Relaxed crystal structures

PbCrO3 (Pm-3m), relaxed in r2SCAN:
{"group": "Pm-3m", "cell": {"a": 3.848}, "sites": [["Pb", "1a", 0, 0, 0], ["Cr", "1b", 0.5, 0.5, 0.5], ["O", "3c", 0, 0.5, 0.5]]}

BeCoO3 (R3m), relaxed in r2SCAN:
{"group": "R3m", "cell": {"a": 2.743, "c": 20.22}, "sites": [["Co", "3a", 0, 0, 0], ["Be", "3a", 0, 0, 0.5152], ["O", "3a", 0, 0, 0.38], ["O", "3a", 0, 0, 0.6181], ["O", "3a", 0, 0, 0.1763]]}
